Relaxed structures: amorphous SiO2/HfO2 with an oxide layer of 75% La and 25% Sc

Each slab has the added oxide between SiO2 below and HfO2 above. Learned potentials melted, quenched and relaxed it. DFT then relaxed only its middle, for up to 12 steps.

A slab (Hf24La6O108Sc2Si24), relaxed in r2SCAN:
164
Lattice="10.5 0 0 0 10.5 0 0 0 29" pbc="T T F"
O 6.974 1.133 5.03
O 4.211 0.313 5.211
O 9.504 0.503 5.22
O 8.792 3.213 5.22
O 1.548 0.157 5.254
Si 8.408 1.641 5.619
O 10.424 8.464 5.748
Si 5.689 0.572 5.881
Si 2.854 0.858 5.926
O 9.564 5.928 5.868
Si 0.152 10.073 5.914
O 3.076 2.492 6.001
O 7.142 5.053 6.147
Si 8.686 4.574 6.165
O 6.045 9.573 6.375
Si 9.586 7.378 6.645
O 8.088 7.968 6.744
O 4.683 4.481 6.764
O 5.433 1.809 6.917
Si 4.251 2.934 7.063
Si 5.97 5.375 7.21
O 8.391 1.663 7.254
O 5.741 6.997 7.29
Si 6.633 8.383 7.288
O 2.651 0.529 7.537
O 0.215 10.229 7.549
O 0.504 2.255 7.592
O 9.149 4.119 7.659
Si 9.465 2.589 8.055
Si 1.196 0.878 8.171
O 10.138 7.206 8.179
O 3.826 2.789 8.603
O 6.43 4.784 8.646
O 6.766 9.087 8.73
O 9.365 2.169 9.605
O 1.461 0.765 9.737
Si 10.257 7.59 9.75
O 0.018 9.165 10.07
La 5.088 9.238 10.137
Si 3.626 3.015 10.188
Si 6.255 4.343 10.214
O 7.031 2.929 10.353
O 1.044 6.827 10.456
O 8.86 7.279 10.487
O 4.696 4.178 10.559
O 4.182 1.541 10.762
O 2.233 3.337 10.841
Si 1.152 10.067 10.777
Si 8.517 2.658 10.928
O 2.438 8.998 10.973
O 6.373 7.995 11.306
O 6.876 5.291 11.355
O 9.384 3.793 11.608
Si 1.954 7.507 11.639
O 6.168 0.264 11.668
Si 7.932 7.888 11.665
O 8.495 1.429 12.021
O 3.408 6.841 11.971
O 0.939 0.266 12.178
Si 4.948 1.33 12.165
O 8.415 9.356 12.171
La 0.713 2.764 12.455
Si 7.595 0.195 12.559
Si 7.007 5.622 12.942
O 5.616 2.519 12.969
O 8.1 6.893 12.974
O 1.144 7.746 12.999
O 4.058 0.558 13.288
O 5.6 6.29 13.444
Si 4.01 6.611 13.499
O 7.516 4.59 14.024
O 7.109 0.17 14.101
La 2.022 9.932 14.13
O 3.234 5.45 14.322
O 0.692 1.453 14.495
O 3.839 7.912 14.502
O 0.201 3.999 14.598
Sc 5.546 1.454 14.707
La 10.398 6.327 14.785
Si 0.208 2.63 15.527
O 0.48 8.991 15.543
La 6.331 8.749 15.753
O 4.965 0.03 16.06
Sc 3.356 6.325 16.1
O 9.193 2.393 16.169
O 5.461 2.641 16.23
La 6.927 4.601 16.219
O 8.611 6.354 16.312
O 1.369 2.676 16.644
O 1.423 6.512 16.563
O 5.369 6.617 16.572
O 8.596 8.99 16.728
Si 10.156 9.374 16.836
O 10.385 0.276 17.646
Hf 4.905 1.283 17.733
O 3.073 0.292 17.927
O 6.888 0.552 17.949
Hf 8.618 1.722 18.007
O 3.43 5.608 18.104
Hf 8.559 7.21 18.145
O 0.042 8.36 18.132
O 7.26 3.203 18.153
O 6.635 8.353 18.182
O 3.518 2.768 18.333
O 3.341 8.084 18.303
Hf 1.707 1.794 18.4
O 7.107 5.858 18.633
Hf 1.593 6.848 18.599
O 10.286 2.66 18.683
Hf 5.122 6.931 18.68
O 10.022 5.906 18.814
O 5.018 0.251 19.607
O 8.675 0.395 19.743
Hf 3.463 4.241 19.738
Hf 3.282 9.617 19.671
Hf 6.838 9.777 19.661
Hf 6.769 4.216 19.846
Hf 10.329 9.698 19.827
O 1.507 0.286 19.9
Hf 10.475 4.241 19.86
O 1.73 5.43 19.971
O 5.075 5.507 20.067
O 8.613 8.31 20.086
O 1.722 2.993 20.211
O 1.552 8.249 20.219
O 5.118 8.316 20.248
O 5.203 3.021 20.266
O 8.608 3.494 20.369
O 3.372 4.243 21.904
O 6.884 4.241 21.907
O 10.38 4.243 21.907
O 3.376 9.49 21.899
O 6.884 9.49 21.901
O 10.379 9.491 21.9
O 3.374 1.714 22.099
O 6.88 1.713 22.097
O 10.377 1.714 22.102
O 3.378 6.963 22.1
O 6.876 6.961 22.096
O 10.376 6.962 22.1
Hf 1.626 2.83 22.391
Hf 5.127 2.827 22.384
Hf 8.629 2.831 22.389
Hf 1.626 8.077 22.382
Hf 5.128 8.077 22.384
Hf 8.627 8.079 22.382
Hf 3.376 0.238 23.486
Hf 6.879 0.242 23.486
Hf 10.377 0.239 23.488
Hf 3.375 5.491 23.491
Hf 6.877 5.493 23.49
Hf 10.376 5.492 23.493
O 1.626 1.385 23.917
O 5.128 1.386 23.909
O 8.626 1.388 23.916
O 1.629 4.195 23.867
O 5.124 4.196 23.855
O 8.632 4.197 23.866
O 1.625 6.638 23.914
O 5.128 6.639 23.917
O 8.623 6.64 23.914
O 1.629 9.442 23.856
O 5.128 9.445 23.855
O 8.63 9.445 23.858

A slab (Hf24La6O108Sc2Si24), relaxed in r2SCAN:
164
Lattice="10.5 0 0 0 10.5 0 0 0 29" pbc="T T F"
O 3.003 5.303 5.083
O 2.218 7.992 5.117
O 0.328 6.162 5.317
O 0.389 10.054 5.354
O 3.007 0.001 5.646
O 3.948 2.685 5.637
Si 1.937 6.441 5.622
O 8.006 0.011 5.775
O 9.13 8.247 5.843
Si 4.059 4.326 5.929
O 5.602 4.932 5.864
Si 1.809 9.397 5.879
O 8.254 5.712 6.081
Si 9.46 9.825 6.138
Si 9.542 6.713 6.195
Si 3.913 1.186 6.356
O 5.473 0.71 6.512
Si 6.841 5.403 6.861
Si 6.946 0.243 7.018
O 2.064 6.485 7.247
O 3.537 4.511 7.41
O 1.465 8.93 7.442
O 9.767 10.467 7.628
O 6.519 6.773 7.684
O 10.076 6.903 7.721
O 3.166 1.264 7.801
O 7.048 4.171 7.916
O 6.835 9.361 7.888
O 7.665 1.368 7.969
Si 1.074 7.456 8.082
Si 9.141 1.09 8.644
Si 6.793 7.977 8.743
O 10.055 2.446 8.88
Si 3.77 4.185 9.05
Si 3.093 1.167 9.429
Si 6.87 4.283 9.506
O 1.28 7.394 9.642
O 5.489 8.124 9.641
O 3.144 2.803 9.673
O 5.294 4.04 9.662
O 8.093 7.916 9.706
O 4.137 10.439 9.672
O 3.178 5.505 9.758
O 8.932 0.438 10.128
O 7.922 3.257 10.224
Si 9.596 3.214 10.267
O 7.301 5.617 10.287
O 1.881 0.687 10.467
O 10.414 4.58 10.471
Si 2.502 6.761 10.495
Si 4.571 9.105 10.539
O 3.43 7.979 10.88
Si 8.035 6.901 10.969
O 9.79 2.371 11.628
O 9.529 6.7 11.553
Si 9.183 0.833 11.698
Si 0.172 5.566 11.768
O 1.715 6.145 11.783
O 5.201 9.685 11.854
Si 1.586 0.273 12.028
O 7.025 7.374 12.146
O 10.488 0.025 12.259
O 2.31 9.46 12.64
O 7.901 0.826 12.654
O 4.549 2.562 12.703
O 2.097 1.463 13.032
La 6.731 3.122 13.028
O 0.145 4.862 13.198
O 5.155 5.503 13.164
O 7.762 5.253 13.419
Si 6.518 6.336 13.371
Si 3.473 2.036 13.751
La 6.184 9.68 13.8
Si 2.504 9.045 14.217
La 2.96 5.531 14.319
O 6.393 7.386 14.582
O 1.809 7.605 14.576
O 2.79 3.166 14.736
Hf 9.461 5.328 14.81
O 4.011 9.008 14.777
O 4.28 1.185 14.909
O 9.447 7.303 15.022
O 1.619 10.076 15.128
O 6.383 3.242 15.224
O 9.127 3.155 15.266
La 0.466 1.763 15.544
O 7.25 9.805 15.863
Sc 0.339 8.415 15.952
Sc 4.628 3.006 16.128
O 0.533 5.044 16.104
O 7.928 5.338 16.157
O 3.934 4.925 16.312
O 9.898 10.172 16.542
La 7.439 7.478 16.64
Hf 7.747 3.474 16.793
La 3.672 10.23 17.007
O 6.504 1.805 17.419
Hf 7.731 0.224 17.509
O 1.649 1.265 17.606
O 1.631 8.948 17.608
O 9.209 1.826 17.72
O 9.808 7.258 17.691
O 3.974 2.085 17.756
O 5.43 7.042 17.851
O 5.939 4.141 18.033
Hf 0.356 5.429 18.056
O 2.266 6.248 18.102
Hf 4.248 5.447 18.228
O 8.949 4.376 18.426
O 6.258 9.644 18.373
Hf 0.318 10.41 18.404
O 8.872 9.747 18.902
O 0.868 3.738 19.042
O 3.75 9.123 19.151
Hf 2.438 2.425 19.303
Hf 5.547 2.507 19.255
Hf 2.209 7.873 19.413
Hf 9.414 2.771 19.508
O 3.829 3.905 19.514
Hf 5.55 8.175 19.508
Hf 9.346 7.926 19.581
O 7.47 7.202 19.812
O 0.476 1.378 19.941
O 7.508 1.895 19.886
O 0.608 9.089 19.895
O 0.398 6.524 19.951
O 4.018 6.706 19.987
O 4.022 1.319 20.051
O 2.244 2.635 21.626
O 5.741 2.636 21.622
O 9.242 2.637 21.623
O 2.245 7.883 21.61
O 5.748 7.886 21.609
O 9.251 7.883 21.607
O 2.246 0.108 21.814
O 5.745 0.11 21.817
O 9.247 0.11 21.811
O 2.248 5.353 21.809
O 5.746 5.356 21.802
O 9.246 5.356 21.807
Hf 0.496 1.224 22.105
Hf 3.995 1.225 22.11
Hf 7.497 1.225 22.106
Hf 0.498 6.471 22.09
Hf 3.997 6.472 22.088
Hf 7.497 6.474 22.087
Hf 2.247 3.888 23.208
Hf 5.745 3.892 23.203
Hf 9.244 3.889 23.205
Hf 2.246 9.132 23.197
Hf 5.747 9.134 23.199
Hf 9.248 9.132 23.195
O 0.492 2.59 23.58
O 3.997 2.593 23.583
O 7.494 2.595 23.579
O 0.496 5.033 23.623
O 3.997 5.037 23.623
O 7.493 5.039 23.622
O 0.496 7.835 23.565
O 4 7.84 23.561
O 7.499 7.841 23.561
O 0.496 10.277 23.627
O 3.993 10.28 23.632
O 7.499 10.281 23.627

A slab (Hf24La6O108Sc2Si24), relaxed in r2SCAN:
164
Lattice="10.5 0 0 0 10.5 0 0 0 29" pbc="T T F"
O 2.867 2.865 5.138
O 5.545 3.432 5.105
O 0.218 3.483 5.1
O 0.972 0.906 5.237
O 7.656 1.917 5.174
O 0.403 8.743 5.294
O 8.999 10.304 5.293
O 10.279 6.094 5.411
O 8.203 4.44 5.51
Si 1.363 2.436 5.627
Si 7.058 3.302 5.722
O 2.228 7.192 5.823
Si 0.024 10.211 5.815
Si 9.795 4.607 5.861
Si 7.805 0.562 6.038
Si 4.264 2.882 5.984
Si 0.621 7.326 6.034
O 6.435 10.212 6.034
O 4.045 9.175 6.284
O 4.459 1.349 6.513
Si 3.308 7.849 6.832
Si 5.028 10.358 6.817
O 4.31 6.599 7.122
O 1.403 2.57 7.249
O 4.238 3.925 7.242
O 6.815 3.069 7.293
O 10.083 4.404 7.472
O 0.079 10.281 7.452
O 8.265 0.832 7.584
O 0.199 7.421 7.618
O 2.075 5.135 7.654
Si 3.682 5.298 7.875
Si 1.043 3.939 8.048
O 2.537 8.238 8.221
O 5.268 10.115 8.396
Si 9.358 0.05 8.505
O 8.532 9.129 8.748
Si 6.8 3.37 8.875
O 8.605 6.595 8.858
O 6.454 4.997 9.039
Si 10.129 7.099 9.044
O 5.804 2.203 9.381
O 3.814 5.26 9.491
O 1.04 3.44 9.581
Si 5.52 0.621 9.74
O 8.141 3.273 9.837
O 0.253 5.816 9.811
Si 7.333 6.18 9.755
Si 2.046 8.438 9.768
O 0.421 8.253 9.881
O 9.856 0.482 9.968
O 6.651 7.641 10.062
Si 7.599 8.984 10.085
O 6.86 10.386 10.298
O 2.322 9.864 10.459
Si 0.654 4.561 10.662
O 2.789 7.318 10.724
Si 3.342 5.806 10.934
O 4.562 0.664 10.998
O 7.901 5.564 11.144
Si 8.328 3.991 11.305
O 8.646 8.946 11.325
O 2.011 4.908 11.52
Si 9.62 10.27 11.465
O 9.979 4.013 11.659
O 4.532 5.743 11.999
Si 1.994 10.217 12.044
O 0.454 9.738 12.214
O 8.967 0.904 12.354
O 7.36 3.443 12.454
O 2.094 1.263 12.559
O 3.058 9.441 13.003
La 4.504 0.982 13.228
Sc 5.539 4.293 13.246
O 3.841 3.285 13.401
La 1.565 3.35 13.575
La 4.483 7.699 13.707
La 8.292 1.784 14.211
O 6.008 5.887 14.371
O 5.771 9.673 14.369
O 6.046 2.542 14.542
O 3.023 6.104 14.541
O 9.935 3.245 14.728
O 1.732 4.187 15.857
Si 2.943 5.247 15.865
O 7.805 0.462 16.175
O 4.36 4.386 16.32
Hf 6.267 6.062 16.322
O 5.082 7.825 16.302
Hf 6.099 9.803 16.325
O 4.804 0.866 16.43
Hf 5.756 2.753 16.492
O 7.191 4.234 16.461
La 9.687 4.306 16.709
O 7.922 6.958 16.791
O 2.884 6.122 17.254
O 2.663 9.403 17.911
O 6.987 2.055 17.976
O 9.887 2.34 18.015
O 9.898 9.539 18.041
O 10.182 6.229 18.071
O 7.431 9.402 18.121
O 5.263 5.96 18.25
Hf 3.783 7.804 18.245
O 5.055 9.526 18.241
Sc 3.733 0.654 18.323
Hf 8.584 0.697 18.266
O 4.554 2.712 18.331
Hf 8.875 7.832 18.366
Hf 3.664 4.503 18.535
O 1.807 4.233 19.129
O 2.045 1.316 19.209
O 2.275 7.183 19.512
La 1.096 9.55 19.616
Hf 0.524 2.523 19.717
Hf 6.153 2.39 19.805
O 7.165 4.151 19.822
Hf 0.684 5.964 19.788
O 7.398 7.548 19.795
Hf 6.233 9.423 19.847
O 7.357 0.7 19.995
Hf 6.299 5.869 19.982
O 4.767 0.713 20.205
O 9.955 0.851 20.203
O 10.015 7.673 20.214
O 4.802 7.817 20.189
O 10.057 4.279 20.327
O 4.59 4.44 20.3
O 0.63 2.512 21.933
O 5.879 2.511 21.931
O 0.632 6.012 21.934
O 5.882 6.013 21.933
O 0.631 9.511 21.932
O 5.881 9.511 21.933
O 3.353 2.51 22.127
O 8.603 2.509 22.126
O 3.352 6.008 22.128
O 8.604 6.008 22.128
O 3.353 9.507 22.128
O 8.603 9.508 22.128
Hf 4.466 0.758 22.415
Hf 9.717 0.759 22.415
Hf 4.466 4.258 22.416
Hf 9.718 4.258 22.416
Hf 4.468 7.758 22.417
Hf 9.717 7.759 22.416
Hf 1.881 2.507 23.516
Hf 7.13 2.507 23.516
Hf 1.881 6.007 23.518
Hf 7.131 6.007 23.518
Hf 1.881 9.505 23.518
Hf 7.131 9.506 23.516
O 0.585 0.761 23.889
O 3.026 0.757 23.938
O 5.834 0.762 23.889
O 8.276 0.756 23.939
O 0.585 4.261 23.89
O 3.027 4.257 23.942
O 5.835 4.261 23.888
O 8.277 4.257 23.941
O 0.584 7.762 23.892
O 3.026 7.755 23.941
O 5.834 7.761 23.892
O 8.276 7.756 23.94

A slab (Hf24La6O108Sc2Si24), relaxed in r2SCAN:
164
Lattice="10.5 0 0 0 10.5 0 0 0 29" pbc="T T F"
O 1.528 5.65 5.13
O 10.086 7.745 5.229
O 2.357 2.89 5.331
O 7.409 8.107 5.317
O 4.692 8.739 5.27
O 2.846 0.21 5.378
O 0.362 1.265 5.405
O 2.122 8.178 5.749
O 3.949 4.829 5.754
Si 0.961 7.053 5.811
O 8.904 10.155 5.798
Si 1.901 1.433 5.893
Si 2.369 4.428 5.884
O 8.444 2.309 6.03
O 6.804 4.389 6.043
Si 8.849 8.543 5.95
Si 3.306 9.261 5.977
Si 5.981 8.136 6.081
Si 9.491 1.085 6.25
Si 5.364 5.053 6.524
O 5.612 6.641 6.564
Si 8.04 3.655 6.854
O 9.398 4.539 7.105
O 1.598 4.3 7.34
O 0.579 6.617 7.328
O 6.166 9.104 7.388
O 1.927 1.31 7.526
O 8.875 8.168 7.524
O 3.611 9.394 7.576
O 9.86 1.13 7.837
Si 0.256 5.11 7.843
O 5.057 4.369 7.955
O 7.438 3.297 8.331
Si 4.966 9.235 8.467
Si 0.757 1.27 8.642
Si 9.546 7.397 8.903
Si 6.134 3.866 9.061
O 9.987 5.757 9.17
O 5.146 0.128 9.272
O 0.356 8.188 9.408
O 4.723 8.017 9.521
O 0.895 2.632 9.569
O 1.033 0.097 9.657
O 5.549 2.672 9.931
O 6.557 5.079 10.015
O 8.404 7.623 10.07
Si 4.769 1.323 10.272
O 3.21 1.641 10.318
Si 0.564 9.334 10.536
Si 1.962 2.538 10.817
Si 4.547 7.629 11.093
O 2.499 4.025 11.208
O 9.588 9.677 11.173
O 6.991 9.528 11.332
O 3.419 6.49 11.397
Si 8.351 8.629 11.372
Si 6.35 5.43 11.582
O 5.928 6.976 11.655
O 1.588 8.987 11.684
O 5.328 0.96 11.761
O 4.439 8.995 11.97
O 1.306 1.767 12.079
O 5.032 4.524 12.072
Si 3.458 4.998 12.09
Si 5.736 9.951 12.253
O 7.532 4.985 12.53
O 8.475 7.883 12.789
O 9.981 3.544 12.876
La 6.867 2.785 13.337
La 9.79 5.842 13.342
Si 0.432 2.371 13.357
O 2.976 5.002 13.617
La 1.443 9.758 13.835
O 6.096 10.061 13.799
O 10.229 1.091 14.067
O 1.627 2.829 14.388
O 5.159 2.166 14.534
O 0.454 7.89 14.456
Si 2.17 4.278 14.874
O 7.968 3.369 15.141
O 0.884 5.216 15.129
La 7.82 8.406 15.144
Hf 5.029 0.467 15.433
O 8.909 6.308 15.403
O 3.133 10.32 15.408
O 6.178 6.17 15.716
O 6.91 0.463 16.246
O 3.043 4.163 16.21
Sc 0.817 6.99 16.16
O 2.818 7.473 16.232
O 5.603 8.886 16.187
La 9.058 1.455 16.254
Sc 7.676 5.002 16.268
O 9.332 9.568 16.39
Hf 4.712 7.113 16.622
O 4.68 0.642 17.772
La 2.69 9.612 17.794
O 8.444 3.085 17.904
O 0.695 8.21 17.89
O 0.694 0.441 18.024
O 8.433 5.691 18.049
Hf 6.382 9.89 18.026
O 0.939 3.109 18.115
O 0.968 5.662 18.059
O 4.288 5.696 18.061
Hf 2.638 4.403 18.168
O 8.146 0.481 18.37
O 4.972 8.236 18.438
O 7.744 8.398 18.386
Hf 9.674 9.515 18.482
Hf 9.875 4.276 18.644
O 3.13 2.875 19.312
Hf 1.021 1.626 19.635
Hf 8.089 6.837 19.643
Hf 4.617 1.591 19.675
Hf 8.001 1.932 19.715
O 6.209 2.768 19.685
Hf 4.345 6.819 19.742
Hf 1 7.034 19.664
O 2.688 8.07 19.699
O 6.157 0.13 20.04
O 9.759 8.098 19.967
O 2.732 0.441 20.067
O 9.792 2.906 20.107
O 2.671 5.524 20.101
O 6.263 6.088 20.128
O 9.887 0.331 20.176
O 9.792 5.596 20.194
O 1.006 1.51 21.799
O 4.507 1.508 21.801
O 8.009 1.511 21.8
O 1.009 6.758 21.798
O 4.508 6.759 21.796
O 8.007 6.761 21.798
O 1.012 4.232 21.995
O 4.51 4.232 21.995
O 8.009 4.234 21.994
O 1.014 9.483 21.996
O 4.51 9.482 21.996
O 8.01 9.484 21.995
Hf 2.762 0.097 22.286
Hf 6.26 0.098 22.285
Hf 9.762 0.097 22.283
Hf 2.76 5.347 22.283
Hf 6.26 5.347 22.282
Hf 9.761 5.347 22.281
Hf 1.01 2.76 23.384
Hf 4.51 2.762 23.385
Hf 8.01 2.762 23.384
Hf 1.011 8.011 23.383
Hf 4.51 8.009 23.383
Hf 8.009 8.011 23.383
O 2.758 1.469 23.755
O 6.26 1.469 23.755
O 9.76 1.465 23.756
O 2.76 3.91 23.812
O 6.261 3.909 23.81
O 9.76 3.906 23.806
O 2.762 6.718 23.752
O 6.258 6.718 23.753
O 9.759 6.715 23.753
O 2.761 9.159 23.814
O 6.26 9.158 23.811
O 9.761 9.155 23.806

A slab (Hf24La6O108Sc2Si24), relaxed in r2SCAN:
164
Lattice="10.5 0 0 0 10.5 0 0 0 29" pbc="T T F"
O 2.196 9.582 5.041
O 3.457 1.497 5.181
O 4.907 9.695 5.2
O 2.229 6.995 5.326
O 3.56 4.339 5.424
O 10.252 8.343 5.557
Si 3.481 10.419 5.612
Si 1.383 8.343 5.76
O 7.583 8.795 5.811
Si 3.714 2.834 6.11
Si 2.72 5.62 6.09
O 10.402 2.577 6.321
Si 6.082 9.27 6.276
O 9.355 0.16 6.396
O 1.267 4.969 6.411
Si 9.071 9.065 6.467
O 5.261 2.635 6.631
O 6.335 0.138 7.092
Si 0.986 3.529 7.085
O 5.471 8.047 7.14
Si 9.438 1.567 7.177
O 2.467 2.821 7.207
O 7.912 2.169 7.33
O 3.667 6.087 7.337
O 3.37 10.364 7.252
Si 6.341 1.71 7.447
O 1.453 8.596 7.366
Si 4.519 7.212 8.149
O 9.073 8.654 8.056
Si 2.511 9.425 8.27
O 0.241 3.894 8.458
O 10.253 1.353 8.571
O 9.43 6.233 8.797
O 3.45 8.221 8.86
O 5.888 1.856 8.994
O 5.49 6.623 9.285
O 1.829 10.425 9.317
Si 9.774 4.769 9.406
Si 9.256 7.724 9.361
Si 0.651 0.922 9.834
O 8.336 4.107 9.843
O 7.84 7.778 10.15
O 0.028 7.986 10.33
O 1.395 2.259 10.457
Si 6.414 7.091 10.536
Si 5.73 1.638 10.575
O 0.136 4.721 10.773
O 6.525 0.255 11.009
O 10.369 0.269 11.053
O 4.292 1.533 11.23
Si 7.424 4.253 11.187
O 6.392 3.001 11.291
O 6.706 5.691 11.301
Si 1.017 3.518 11.415
O 5.665 8.217 11.427
O 2.238 8.985 11.603
Si 0.947 8.081 11.704
O 2.355 4.182 11.988
Si 6.195 9.6 12.134
O 1.411 6.62 12.29
La 2.834 0.396 12.547
O 8.32 4.205 12.563
Sc 9.291 10.29 12.633
O 8.303 1.596 12.702
O 0.153 2.897 12.652
O 10.431 8.574 12.894
O 7.575 9.23 12.927
Si 2.316 5.457 13.028
Si 9.117 2.902 13.139
O 5.185 10.171 13.272
O 3.744 5.713 13.654
La 5.904 2.15 13.97
O 3.586 2.105 14.196
O 1.366 5.105 14.342
O 10.053 0.458 14.445
La 10.359 6.901 14.623
O 8.969 2.906 14.777
O 2.272 0.089 15.097
O 7.433 0.801 15.305
Si 8.972 1.329 15.323
O 5.556 3.914 15.326
La 6.959 8.897 15.3
O 8.18 6.521 15.365
Si 3.067 1.422 15.596
La 3.284 4.704 15.745
O 9.248 8.857 15.794
Sc 6.612 5.489 15.852
O 5.419 7.062 16.063
O 1.41 8.018 16.088
Hf 0.581 9.883 16.194
O 2.045 2.493 16.281
O 4.422 1.313 16.53
O 9.62 1.22 16.79
O 1.518 0.227 17.775
O 6.795 5.718 17.825
O 0.319 6.121 17.841
O 3.372 6.14 17.807
La 8.789 7.244 17.836
O 6.761 8.617 17.898
O 10.49 3.541 18.106
O 3.541 3.592 18.064
Hf 5.147 7.254 18.107
O 3.612 8.666 18.059
O 0.041 8.786 18.069
O 7.005 2.988 18.173
Hf 1.774 7.526 18.17
Hf 1.687 2.219 18.322
Hf 5.045 2.186 18.334
Hf 8.951 2.229 18.517
O 8.447 0.396 19.106
O 5.557 0.464 19.187
O 3.293 1.357 19.271
O 0.154 1.438 19.491
Hf 6.977 4.643 19.595
Hf 0.112 4.934 19.59
Hf 3.453 4.894 19.646
O 8.738 5.764 19.641
Hf 6.996 9.653 19.643
Hf 3.625 9.934 19.607
Hf 10.401 9.993 19.642
O 5.225 5.936 19.719
O 1.81 6.157 19.851
O 1.773 8.934 20.012
O 5.229 3.396 20.09
O 1.775 3.553 20.07
O 5.213 8.599 20.112
O 8.778 8.634 20.116
O 8.676 3.347 20.17
O 3.495 4.62 21.774
O 6.998 4.622 21.773
O 10.496 4.622 21.773
O 3.492 9.869 21.754
O 6.995 9.869 21.756
O 10.496 9.87 21.755
O 3.5 2.096 21.963
O 6.999 2.098 21.965
O 10.498 2.099 21.964
O 3.497 7.344 21.957
O 6.997 7.343 21.956
O 10.496 7.343 21.956
Hf 1.747 8.461 22.239
Hf 5.247 8.46 22.239
Hf 8.748 8.459 22.239
Hf 1.749 3.212 22.259
Hf 5.248 3.212 22.26
Hf 8.748 3.214 22.259
Hf 3.498 0.622 23.342
Hf 6.999 0.624 23.344
Hf 10.498 0.624 23.342
Hf 3.497 5.881 23.353
Hf 6.997 5.88 23.354
Hf 10.497 5.88 23.352
O 1.745 4.588 23.728
O 5.247 4.588 23.728
O 8.746 4.588 23.728
O 1.748 9.835 23.707
O 5.246 9.835 23.706
O 8.75 9.833 23.707
O 1.748 1.774 23.779
O 5.25 1.773 23.781
O 8.748 1.772 23.781
O 1.746 7.03 23.773
O 5.247 7.03 23.774
O 8.746 7.029 23.774

A slab (Hf24La6O108Sc2Si24), relaxed in r2SCAN:
164
Lattice="10.5 0 0 0 10.5 0 0 0 29" pbc="T T F"
O 2.8 1.732 5.018
O 3.78 4.45 5.111
O 2.109 9.531 5.25
O 5.702 6.305 5.366
O 2.849 6.98 5.443
Si 3.501 2.99 5.8
Si 4.111 5.93 5.761
O 8.087 7.658 5.836
Si 2.239 0.499 5.948
O 0.204 7.961 6.148
Si 1.842 8.138 6.092
O 8.111 5.045 6.239
Si 7.133 6.383 6.238
O 4.866 2.257 6.29
O 0.777 1.049 6.375
O 9.102 10.183 6.353
Si 9.228 8.556 6.606
O 8.94 2.442 6.663
Si 9.775 1.052 6.962
O 2.535 3.349 7.064
O 3.264 0.193 7.229
Si 8.142 3.76 7.264
O 4.159 5.885 7.385
O 6.579 3.515 7.542
O 2.259 8.384 7.66
Si 5.511 2.351 7.764
O 6.653 6.576 7.78
O 4.837 8.443 7.794
Si 3.508 9.333 8.123
Si 5.133 6.892 8.229
O 8.918 8.432 8.196
O 6.283 1.079 8.41
O 9.939 0.973 8.582
Si 2.794 3.078 8.634
O 4.367 2.756 8.833
O 8.663 4.085 8.774
O 1.988 1.825 9.157
O 2.568 4.458 9.504
O 3.063 9.884 9.608
O 4.6 6.61 9.702
Si 9.276 8.007 9.709
Si 9.965 0.252 10.022
Si 6.906 1.133 9.985
O 9.818 6.513 10.113
O 10.294 9.167 10.083
Si 2.285 0.686 10.274
Si 8.323 3.804 10.327
O 7.16 2.661 10.372
Si 3.721 5.377 10.4
O 8.35 0.36 10.48
O 0.766 0.677 10.895
O 7.628 5.174 10.939
O 8.058 7.907 10.892
O 5.867 0.41 10.984
O 4.788 4.353 10.97
O 9.664 3.44 11.086
Si 8.62 6.383 11.334
O 3.282 1.186 11.421
O 2.778 6.013 11.53
La 0.874 4.811 11.83
Si 4.657 0.652 12.094
O 9.351 6.145 12.726
O 4.417 9.652 12.69
Sc 8.033 9.889 12.786
O 5.14 1.766 13.15
O 9.826 9.338 13.128
La 4.877 4.275 13.166
O 2.448 3.827 13.299
O 8.138 1.019 13.786
Si 4.929 9.054 14.143
O 0.109 3.236 14.224
O 6.565 9.332 14.181
O 6.364 5.725 14.289
O 4.364 7.606 14.647
Si 10.467 9.194 14.619
Si 1.64 3.624 14.659
O 1.486 8.653 14.716
La 8.547 5.737 15.066
Hf 9.199 2.076 15.155
O 7.833 3.441 15.167
O 0.084 0.223 15.308
La 6.099 1.258 15.283
O 4.238 9.998 15.318
O 1.427 5.13 15.369
O 9.443 8.239 15.44
O 4.294 4.383 15.525
O 2.329 2.524 15.677
Hf 5.343 6.183 16.013
Hf 2.895 8.49 16.09
O 7.115 6.87 16.608
O 7.981 1.177 16.737
Hf 1.322 1.112 16.772
Si 1.186 5.601 16.906
O 10.294 2.314 16.958
O 1.564 7.137 17.129
O 5.082 1.94 17.179
O 10.13 5.306 17.243
La 8.033 8.961 17.204
Hf 3.888 3.505 17.302
O 4.006 7.256 17.273
O 2.31 9.907 17.433
O 5.352 4.968 17.68
O 2.277 4.827 17.907
O 2.477 1.948 18.213
O 6.061 10.119 18.259
O 9.782 10.453 18.309
Hf 8.888 1.939 18.55
O 9.626 7.504 18.635
O 7.163 3.144 18.778
Hf 5.85 1.508 19.017
Hf 2.778 7.006 19.119
Hf 9.61 5.604 19.237
O 9.951 3.49 19.286
O 4.55 3.22 19.409
Hf 5.975 4.709 19.543
Hf 2.612 10.196 19.525
O 3.911 8.569 19.592
O 1.382 8.544 19.689
O 7.852 8.751 19.758
Hf 9.874 9.143 19.776
La 1.707 3.335 19.896
Sc 5.94 9.023 19.904
O 7.742 1.029 20.03
O 7.738 5.745 20.017
O 0.97 5.868 20.049
O 4.371 0.628 20.144
O 4.326 5.976 20.073
O 0.989 0.792 20.159
O 2.598 4.692 21.744
O 6.098 4.691 21.746
O 9.598 4.693 21.748
O 2.599 9.94 21.745
O 6.098 9.941 21.746
O 9.597 9.942 21.744
O 2.599 1.968 21.941
O 6.099 1.969 21.942
O 9.598 1.969 21.942
O 2.599 7.219 21.942
O 6.1 7.218 21.942
O 9.6 7.22 21.939
Hf 0.847 0.856 22.227
Hf 4.348 0.855 22.229
Hf 7.847 0.857 22.229
Hf 0.848 6.106 22.23
Hf 4.348 6.106 22.23
Hf 7.849 6.106 22.23
Hf 2.599 3.442 23.328
Hf 6.098 3.443 23.33
Hf 9.599 3.442 23.33
Hf 2.599 8.692 23.329
Hf 6.1 8.691 23.329
Hf 9.599 8.691 23.328
O 0.851 4.736 23.702
O 4.344 4.737 23.703
O 7.845 4.738 23.704
O 0.847 9.986 23.7
O 4.348 9.986 23.703
O 7.847 9.986 23.702
O 0.847 2.295 23.753
O 4.348 2.296 23.754
O 7.849 2.297 23.755
O 0.847 7.546 23.754
O 4.349 7.546 23.754
O 7.851 7.545 23.755
